Relaxed surfaces of NbSe2Br2 (P-1)

Miller indices refer to the conventional cell with roughly a = 6.6 Å, b = 6.7 Å, c = 7.3 Å, alpha = 67.0°, beta = 68.1°, gamma = 60.4°. A slab's termination, or an adsorbate's site, needn't be the most stable one. Unless it was free, the lattice is the bulk crystal's, which may come from another functional.

A (001) slab (8 Br, 4 Nb and 8 Se atoms), relaxed in r2SCAN+rVV10:
20
Lattice="6.5548 0 0 3.2782 5.7733 0 0 0 25.5769" pbc="T T F"
Se 4.271 4.474 7.213
Br 3.145 1.097 7.859
Br 6.422 2.085 7.862
Se 8.946 4.48 8.504
Nb 1.088 0.154 9.404
Nb 4.359 3.025 9.407
Se 6.33 4.474 10.317
Br 2.292 2.087 10.95
Br 5.583 1.098 10.954
Se 4.445 4.479 11.6
Se 3.737 0.321 13.977
Br 5.891 2.712 14.627
Br 2.6 3.701 14.623
Se 1.853 0.326 15.26
Nb 3.824 1.774 16.17
Nb 7.095 4.645 16.173
Se 5.791 0.319 17.073
Br 1.761 2.714 17.715
Br 5.038 3.703 17.717
Se 3.912 0.326 18.364

A (01-1) slab (16 Br, 8 Nb and 16 Se atoms), relaxed in r2SCAN+rVV10:
40
Lattice="6.5548 0 0 0.549 9.8083 0 0 0 31.6225" pbc="T T F"
Br 0.867 9.452 7.13
Se 2.21 6.249 8.217
Br 3.47 0.755 8.973
Nb 2.32 8.749 9.002
Se 4.194 6.982 9.136
Br 6.706 4.771 10.357
Se 6.813 8.272 10.494
Nb 2.217 6.522 10.843
Br 3.421 4.055 11.006
Se 2.141 9.048 11.574
Se 5.516 1.805 12.186
Br 4.292 6.837 12.612
Nb 5.476 4.357 12.803
Se 0.871 2.646 13.121
Br 0.986 6.099 13.278
Br 3.411 0.445 14.365
Se 3.512 3.891 14.46
Nb 5.474 2.2 14.797
Br 0.664 9.53 15.042
Se 5.403 4.752 15.408
Se 2.802 7.314 16.214
Br 0.986 2.535 16.58
Nb 2.182 0.057 16.826
Se 4.693 8.174 17.163
Br 4.245 1.812 17.257
Br 0.664 5.967 18.344
Se 0.779 9.419 18.501
Nb 2.729 7.708 18.819
Br 3.913 5.229 19.01
Se 2.14 0.452 19.437
Se 6.064 3.017 20.048
Br 4.784 8.01 20.616
Nb 5.988 5.543 20.78
Se 1.392 3.794 21.128
Br 1.499 7.294 21.266
Se 4.011 5.084 22.487
Br 4.186 1.502 22.65
Nb 5.885 3.317 22.621
Se 5.995 5.817 23.406
Br 0.784 2.613 24.492

A (11-1) slab (16 Br, 8 Nb and 16 Se atoms), relaxed in r2SCAN+rVV10:
40
Lattice="6.6383 0 0 3.4479 10.972 0 0 0 30.8191" pbc="T T F"
Se 5.139 7.992 8.352
Br 8.336 7.341 8.586
Br 3.023 4.158 8.857
Se 6.186 4.993 9.833
Nb 3.894 6.3 9.903
Se 4.271 8.866 10.294
Nb 6.466 7.481 10.575
Br 7.523 10.056 10.561
Br 2.111 6.453 11.845
Se 5.026 1.931 11.911
Se 5.319 5.513 11.896
Br 1.537 1.01 12.007
Br 6.161 8.423 13.139
Nb 7.263 10.955 13.168
Se 9.503 9.632 13.283
Se 4.099 2.469 13.926
Nb 6.337 1.14 14.054
Br 7.444 3.665 14.146
Br 1.978 0.111 15.222
Se 8.572 10.148 15.302
Se 8.397 6.508 15.517
Br 4.905 5.573 15.597
Br 6.078 2.019 16.673
Nb 7.185 4.544 16.765
Se 2.784 3.215 16.893
Se 7.467 7.024 17.536
Nb 3.068 5.701 17.651
Br 4.171 8.233 17.68
Br 5.346 4.674 18.812
Se 1.565 0.171 18.923
Se 1.857 3.753 18.908
Br 8.221 10.203 18.974
Nb 3.866 9.175 20.244
Br 2.808 6.6 20.258
Se 6.061 7.79 20.525
Nb 6.437 10.356 20.916
Se 0.698 0.691 20.986
Br 3.86 1.526 21.962
Br 8.634 9.315 22.233
Se 5.192 8.664 22.467

A (011) slab (12 Br, 6 Nb and 12 Se atoms), relaxed in r2SCAN+rVV10:
30
Lattice="6.5548 0 0 0.5506 7.698 0 0 0 30.157" pbc="T T F"
Br 6.221 3.753 6.874
Br 3.027 2.298 8.365
Se 4.991 6.569 8.826
Nb 4.799 3.961 8.882
Se 2.973 5.68 9.497
Se 0.328 3.973 10.436
Se 4.992 2.944 11.258
Nb 4.938 5.571 11.273
Br 7.011 7.358 11.333
Br 3.147 0.196 12.173
Br 2.851 4.775 12.879
Br 6.116 5.285 13.751
Nb 1.635 7.079 13.816
Se 1.026 2.001 13.963
Se 5.683 0.914 14.62
Se 3.603 7.039 15.537
Se 1.705 5.952 16.194
Nb 1.096 0.873 16.341
Br 3.17 2.667 16.406
Br 6.434 3.178 17.278
Br 5.588 0.058 17.984
Br 2.275 0.594 18.824
Nb 4.347 2.381 18.884
Se 4.294 5.008 18.899
Se 2.403 3.979 19.721
Se 6.312 2.272 20.66
Se 4.294 1.383 21.331
Nb 4.486 3.991 21.275
Br 6.258 5.655 21.792
Br 3.065 4.199 23.283

A (001) slab (12 Br, 6 Nb and 12 Se atoms), relaxed in r2SCAN+rVV10 with the first 10 atoms held:
30
Lattice="6.5548 0 0 3.2782 5.7733 0 0 0 32.0453" pbc="T T F"
Se 3.742 0.306 13.858
Br 5.89 2.701 14.512
Br 2.584 3.687 14.508
Se 1.861 0.32 15.127
Nb 3.825 1.759 16.018
Nb 7.086 4.641 16.027
Se 5.771 0.306 16.918
Br 1.772 2.712 17.537
Br 5.02 3.699 17.533
Se 3.89 0.319 18.187
Se 4.267 4.472 7.096
Br 3.143 1.094 7.743
Br 6.42 2.081 7.745
Se 8.945 4.476 8.39
Nb 1.086 0.15 9.288
Nb 4.359 3.023 9.29
Se 6.33 4.471 10.199
Br 5.584 1.096 10.837
Br 2.293 2.083 10.834
Se 4.447 4.474 11.485
Se 6.463 1.926 20.561
Br 8.617 4.316 21.212
Br 5.326 5.303 21.208
Se 4.58 1.928 21.846
Nb 6.546 0.476 22.757
Nb 6.551 3.376 22.756
Se 1.966 1.924 23.656
Br 4.491 4.318 24.3
Br 7.767 5.306 24.302
Se 6.643 1.928 24.95
